Relaxed structures: Ta(110) on NaTaO3(001) (orthorhombic perovskite structure)

The metal film is strained to fit the substrate, and the learned potential PET-MAD placed it. DFT then relaxed the substrate's upper half and the film's two nearest planes, with the rest of the film rigid.

The substrate's slab alone (16 Na, 48 O and 16 Ta atoms), relaxed in r2SCAN+rVV10:
80
Lattice="5.5038 0 0 0 15.485 0 0 0 29.9483" pbc="T T F"
O 1.671 0.068 5.5
O 1.671 3.806 5.5
O 1.671 7.81 5.5
O 1.671 11.549 5.5
Na 2.884 5.808 6.002
Na 2.884 13.55 6.002
O 5.296 5.808 6.092
O 5.296 13.551 6.092
Na 2.881 1.936 6.284
Na 2.881 9.679 6.284
O 5.274 1.937 6.453
Ta 0.219 3.908 6.546
Ta 0.219 7.707 6.546
O 5.274 9.679 6.453
Ta 0.219 11.651 6.546
Ta 0.219 15.45 6.546
O 3.812 4.049 7.518
O 3.812 7.566 7.518
O 3.812 11.791 7.518
O 3.812 15.309 7.518
O 1.047 4.083 8.182
O 1.047 7.533 8.182
O 1.047 11.825 8.182
O 1.047 15.275 8.182
O 2.613 1.936 8.829
O 2.613 9.679 8.829
Ta 2.897 0.017 9.145
Ta 2.897 3.856 9.145
Ta 2.897 7.759 9.145
Ta 2.897 11.598 9.145
Na 0.255 1.936 9.333
Na 5.495 5.808 9.321
Na 0.255 9.679 9.333
Na 5.495 13.55 9.321
O 2.808 5.807 9.508
O 2.808 13.55 9.508
O 4.342 0.29 10.346
O 4.342 3.581 10.346
O 4.342 8.032 10.346
O 4.342 11.324 10.346
O 1.609 0.236 10.83
O 1.609 3.636 10.83
O 1.609 7.978 10.83
O 1.609 11.378 10.83
O 0.004 5.806 11.639
O 0.004 13.549 11.639
Na 3 1.935 11.806
Na 2.757 5.806 11.805
Na 3 9.678 11.806
Na 2.757 13.549 11.805
Ta 0.135 0.009 12.004
Ta 0.134 3.861 12.004
Ta 0.135 7.751 12.004
Ta 0.134 11.603 12.004
O 5.372 1.935 12.289
O 5.372 9.677 12.289
O 3.779 4.06 12.96
O 3.779 7.552 12.96
O 3.779 11.802 12.96
O 3.779 15.295 12.96
O 1.031 4.051 13.641
O 1.031 7.561 13.641
O 1.031 11.793 13.641
O 1.031 15.304 13.641
Ta 2.949 3.903 14.597
Ta 2.949 7.708 14.597
Ta 2.949 11.646 14.597
Ta 2.949 15.451 14.597
O 2.494 1.935 14.695
O 2.494 9.677 14.695
Na 0.106 1.935 14.867
Na 0.106 9.677 14.867
O 2.53 5.806 15.042
O 2.53 13.548 15.042
Na 0.108 5.806 15.151
Na 0.108 13.548 15.151
O 4.395 0.067 15.649
O 4.395 3.802 15.649
O 4.395 7.81 15.649
O 4.395 11.545 15.649

The strained film alone (44 Ta atoms), relaxed in r2SCAN+rVV10:
44
Lattice="5.5038 0 0 0 15.485 0 0 0 29.9483" pbc="T T F"
Ta 3.016 0.609 18.076
Ta 0.014 2.016 18.076
Ta 2.516 3.424 18.076
Ta 5.018 4.832 18.076
Ta 2.016 6.24 18.076
Ta 4.517 7.647 18.076
Ta 1.515 9.055 18.076
Ta 4.017 10.463 18.076
Ta 1.015 11.87 18.076
Ta 3.517 13.278 18.076
Ta 0.515 14.686 18.076
Ta 1.514 1.312 20.291
Ta 4.016 2.72 20.291
Ta 1.014 4.128 20.291
Ta 3.515 5.535 20.291
Ta 0.513 6.943 20.291
Ta 3.015 8.351 20.291
Ta 0.013 9.759 20.291
Ta 2.515 11.166 20.291
Ta 5.016 12.574 20.291
Ta 2.014 13.982 20.291
Ta 4.516 15.389 20.291
Ta 3.015 0.608 22.581
Ta 0.013 2.016 22.581
Ta 2.515 3.424 22.581
Ta 5.017 4.832 22.581
Ta 2.015 6.239 22.581
Ta 4.516 7.647 22.581
Ta 1.514 9.055 22.581
Ta 4.016 10.462 22.581
Ta 1.014 11.87 22.581
Ta 3.516 13.278 22.581
Ta 0.514 14.686 22.581
Ta 1.514 1.312 24.911
Ta 4.016 2.72 24.911
Ta 1.014 4.128 24.911
Ta 3.516 5.535 24.911
Ta 0.513 6.943 24.911
Ta 3.015 8.351 24.911
Ta 0.013 9.759 24.911
Ta 2.515 11.166 24.911
Ta 5.017 12.574 24.911
Ta 2.015 13.982 24.911
Ta 4.516 15.389 24.911
